Relaxed structures: I-42m Zr3GeO8(001) on P42/nmc ZrO2(001)

1 cell of Zr3GeO8(001) on 2 of ZrO2(001), with [100] along [110]; the film is strained by +1.5% and +1.5% in the plane and −0.8% along its normal. The learned potential PET-MAD placed the film on the substrate, for up to three pairs of terminations. DFT then relaxed up to 6 Å on each side of the interface, with the rest of the substrate held and the rest of the film rigid, and the same atoms of each slab alone.

The interface (4 Ge, 60 O and 26 Zr atoms), relaxed in r2SCAN+rVV10:
90
Lattice="3.5958 3.5958 0 -3.5958 3.5958 0 0 0 51.84" pbc="T T F"
O -1.817 3.603 6.803
O 1.779 3.603 6.803
Zr 1.781 1.804 7.75
Zr 1.781 5.4 7.75
O -0.016 1.808 8.688
O -0.016 5.404 8.688
O -1.815 3.605 9.42
O 1.781 3.605 9.42
Zr -0.019 3.597 10.39
Zr 3.577 3.597 10.39
O -0.007 1.799 11.395
O -0.007 5.395 11.395
O -1.8 3.596 12
O 1.796 3.596 12
Zr -1.798 1.798 13.009
Zr 1.798 1.798 13.009
O 0 1.798 14.05
O 0 5.394 14.05
O -1.798 3.596 14.569
O 1.798 3.596 14.569
Zr 0 0 15.61
Zr 0 3.596 15.61
O 0 1.798 16.651
O 0 5.394 16.651
O -1.798 3.596 17.169
O 1.798 3.596 17.169
Zr -1.798 1.798 18.21
Zr 1.798 1.798 18.21
O 0 1.783 19.248
O 0 5.403 19.248
O -1.787 3.592 19.774
O 1.787 3.592 19.774
Zr 0 3.588 20.83
Zr 0 7.184 20.793
O 0.001 1.774 21.845
O 0.002 5.402 21.846
O -1.797 3.588 22.374
O 1.801 3.587 22.374
Zr -1.793 5.386 23.404
Zr 1.802 5.386 23.404
O 0.004 2.183 24.367
O 0.004 4.987 24.366
O -2.096 3.584 25.003
O 2.105 3.584 25.003
Zr 0.004 3.585 25.965
Ge 0.004 7.18 25.974
O 0.004 1.506 26.907
O 0.004 5.662 26.907
O -1.405 3.584 27.602
O 1.414 3.584 27.602
Zr 1.804 5.382 28.548
Zr -1.792 5.382 28.55
O 0.004 1.393 29.49
O 0.007 5.773 29.49
O -1.518 3.588 30.205
O 1.529 3.577 30.205
Ge 0.006 3.582 31.135
Zr 0.006 7.179 31.134
O -0.007 2.055 32.066
O 0.014 5.108 32.066
O -2.188 3.584 32.786
O 2.194 3.581 32.786
Zr -1.791 5.381 33.726
Zr 1.804 5.381 33.728
O 0.008 2.175 34.668
O 0.004 4.986 34.667
O -2.064 3.568 35.389
O 2.076 3.592 35.388
Zr 0.006 3.583 36.319
Ge 0.006 7.178 36.32
O 0.014 1.513 37.251
O -0.007 5.651 37.251
O -1.402 3.581 37.972
O 1.408 3.584 37.972
Zr -1.792 5.381 38.914
Zr 1.804 5.381 38.912
O 0.004 1.39 39.853
O 0.008 5.771 39.854
O -1.537 3.583 40.59
O 1.551 3.575 40.593
Ge 0.006 3.581 41.492
Zr 0.008 7.177 41.521
O 0.004 2.046 42.393
O 0.008 5.115 42.393
O -2.156 3.582 43.228
O 2.177 3.581 43.229
Zr -1.782 1.784 44.094
Zr -1.781 5.378 44.095
O 0.016 1.902 45.032
O 0.016 5.26 45.033

The strained slab of I-42m Zr3GeO8(001) alone (4 Ge, 32 O and 12 Zr atoms), relaxed in r2SCAN+rVV10:
48
Lattice="3.5958 3.5958 0 -3.5958 3.5958 0 0 0 33.6" pbc="T T F"
O -2.194 3.563 6.846
O 1.661 3.557 6.834
Ge 3.333 3.562 7.503
Zr -0.242 3.561 7.758
O -0.304 1.517 8.447
O -0.292 5.609 8.454
O -1.572 3.566 9.415
O 1.17 3.56 9.434
Zr 1.794 5.325 10.275
Zr -1.794 5.394 10.29
O -0.015 1.374 11.186
O -0.005 5.779 11.187
O -1.524 3.595 11.975
O 1.541 3.571 11.971
Ge 0.008 3.579 12.877
Zr 0.008 7.176 12.876
O -0.005 2.052 13.808
O 0.017 5.105 13.808
O -2.185 3.581 14.529
O 2.196 3.578 14.529
Zr -1.789 5.378 15.469
Zr 1.807 5.378 15.47
O 0.011 2.172 16.411
O 0.007 4.982 16.41
O -2.061 3.565 17.131
O 2.079 3.589 17.13
Zr 0.008 3.58 18.061
Ge 0.008 7.175 18.063
O 0.017 1.509 18.994
O -0.005 5.648 18.994
O -1.399 3.578 19.714
O 1.411 3.581 19.715
Zr -1.789 5.378 20.656
Zr 1.807 5.378 20.654
O 0.007 1.387 21.595
O 0.011 5.768 21.596
O -1.534 3.58 22.332
O 1.554 3.572 22.335
Ge 0.009 3.578 23.234
Zr 0.01 7.174 23.263
O 0.007 2.043 24.135
O 0.01 5.112 24.135
O -2.153 3.579 24.97
O 2.179 3.578 24.971
Zr -1.779 1.781 25.837
Zr -1.778 5.375 25.837
O 0.018 1.899 26.774
O 0.019 5.257 26.775

The interface (4 Ge, 60 O and 26 Zr atoms), relaxed in r2SCAN+rVV10:
90
Lattice="3.5958 3.5958 0 -3.5958 3.5958 0 0 0 51.2" pbc="T T F"
O -1.817 3.603 6.508
O 1.779 3.603 6.508
Zr 1.781 1.804 7.455
Zr 1.781 5.4 7.455
O -0.016 1.808 8.393
O -0.016 5.404 8.393
O -1.815 3.605 9.125
O 1.781 3.605 9.125
Zr -0.019 3.597 10.095
Zr 3.577 3.597 10.095
O -0.007 1.799 11.1
O -0.007 5.395 11.1
O -1.8 3.596 11.705
O 1.796 3.596 11.705
Zr -1.798 1.798 12.715
Zr 1.798 1.798 12.715
O 0 1.798 13.756
O 0 5.394 13.756
O -1.798 3.596 14.274
O 1.798 3.596 14.274
Zr 0 0 15.315
Zr 0 3.596 15.315
O 0 1.798 16.356
O 0 5.394 16.356
O -1.798 3.596 16.875
O 1.798 3.596 16.875
Zr -1.798 1.798 17.916
Zr 1.798 1.798 17.916
O 0.001 1.794 18.953
O -0.001 5.389 18.954
O -1.798 3.589 19.478
O 1.798 3.593 19.478
Zr 0 3.592 20.516
Zr 0 7.188 20.516
O -0.014 1.794 21.552
O 0.01 5.39 21.553
O -1.8 3.603 22.081
O 1.797 3.581 22.081
Zr -1.792 1.794 23.099
Zr -1.792 5.39 23.136
O -0.011 1.795 24.151
O 0.021 5.39 24.151
O -1.793 3.591 24.681
O 1.803 3.595 24.681
Zr -3.59 3.594 25.711
Zr 0.005 3.593 25.71
O 0.403 1.796 26.672
O -0.389 5.391 26.673
O -1.791 3.291 27.31
O 1.806 3.896 27.31
Ge -1.79 1.795 28.28
Zr -1.791 5.391 28.272
O -0.272 1.797 29.213
O 0.288 5.39 29.213
O 1.806 3.204 29.91
O -1.791 3.982 29.909
Zr -3.588 3.594 30.854
Zr 0.008 3.594 30.856
O -0.387 1.794 31.795
O 0.398 5.394 31.796
O 1.791 3.321 32.517
O -1.781 3.865 32.516
Zr -1.79 1.795 33.447
Ge -1.791 5.391 33.448
O 0.278 1.782 34.38
O -0.265 5.399 34.379
O -1.789 3.197 35.1
O 1.804 3.983 35.1
Zr -3.588 3.594 36.042
Zr 0.008 3.594 36.04
O 0.398 1.798 36.982
O -0.387 5.39 36.981
O -1.805 3.321 37.703
O 1.815 3.865 37.702
Ge -1.791 1.795 38.634
Zr -1.79 5.391 38.633
O -0.265 1.803 39.565
O 0.278 5.378 39.565
O 1.806 3.184 40.327
O -1.796 4.003 40.325
Zr 0.004 0.009 41.244
Zr 0.007 3.597 41.24
O -0.439 1.803 42.11
O 0.403 5.398 42.114
O 1.769 3.356 43.056
O -1.826 3.846 43.055
Zr 1.778 5.399 43.762
Ge 1.775 1.802 44.002
O 0.11 1.803 44.683
O -0.157 5.401 44.684

The strained slab of I-42m Zr3GeO8(001) alone (4 Ge, 32 O and 12 Zr atoms), relaxed in r2SCAN+rVV10:
48
Lattice="3.5958 3.5958 0 -3.5958 3.5958 0 0 0 33.6" pbc="T T F"
O -1.788 3.462 6.839
O 1.808 3.721 6.839
Zr -3.586 3.591 7.767
Zr 0.01 3.591 7.765
O 0.378 1.794 8.631
O -0.357 5.388 8.631
O -1.789 3.331 9.469
O 1.81 3.851 9.469
Zr -1.787 5.389 10.341
Ge -1.786 1.793 10.364
O -0.246 1.796 11.266
O 0.269 5.387 11.266
O 1.81 3.194 12.014
O -1.788 3.99 12.013
Zr -3.585 3.594 12.942
Zr 0.011 3.594 12.944
O -0.384 1.794 13.883
O 0.401 5.394 13.884
O 1.794 3.322 14.605
O -1.778 3.865 14.604
Zr -1.786 1.795 15.535
Ge -1.787 5.391 15.536
O 0.281 1.782 16.467
O -0.261 5.399 16.467
O -1.785 3.197 17.188
O 1.807 3.983 17.188
Zr -3.584 3.594 18.129
Zr 0.011 3.594 18.128
O 0.401 1.798 19.07
O -0.384 5.39 19.069
O -1.802 3.322 19.791
O 1.818 3.865 19.789
Ge -1.787 1.795 20.722
Zr -1.786 5.391 20.721
O -0.261 1.803 21.653
O 0.281 5.378 21.653
O 1.809 3.184 22.414
O -1.793 4.003 22.413
Zr 0.008 0.009 23.331
Zr 0.01 3.597 23.327
O -0.436 1.803 24.198
O 0.406 5.398 24.201
O 1.772 3.356 25.144
O -1.822 3.846 25.142
Zr 1.782 5.399 25.85
Ge 1.779 1.802 26.09
O 0.113 1.803 26.77
O -0.153 5.401 26.772
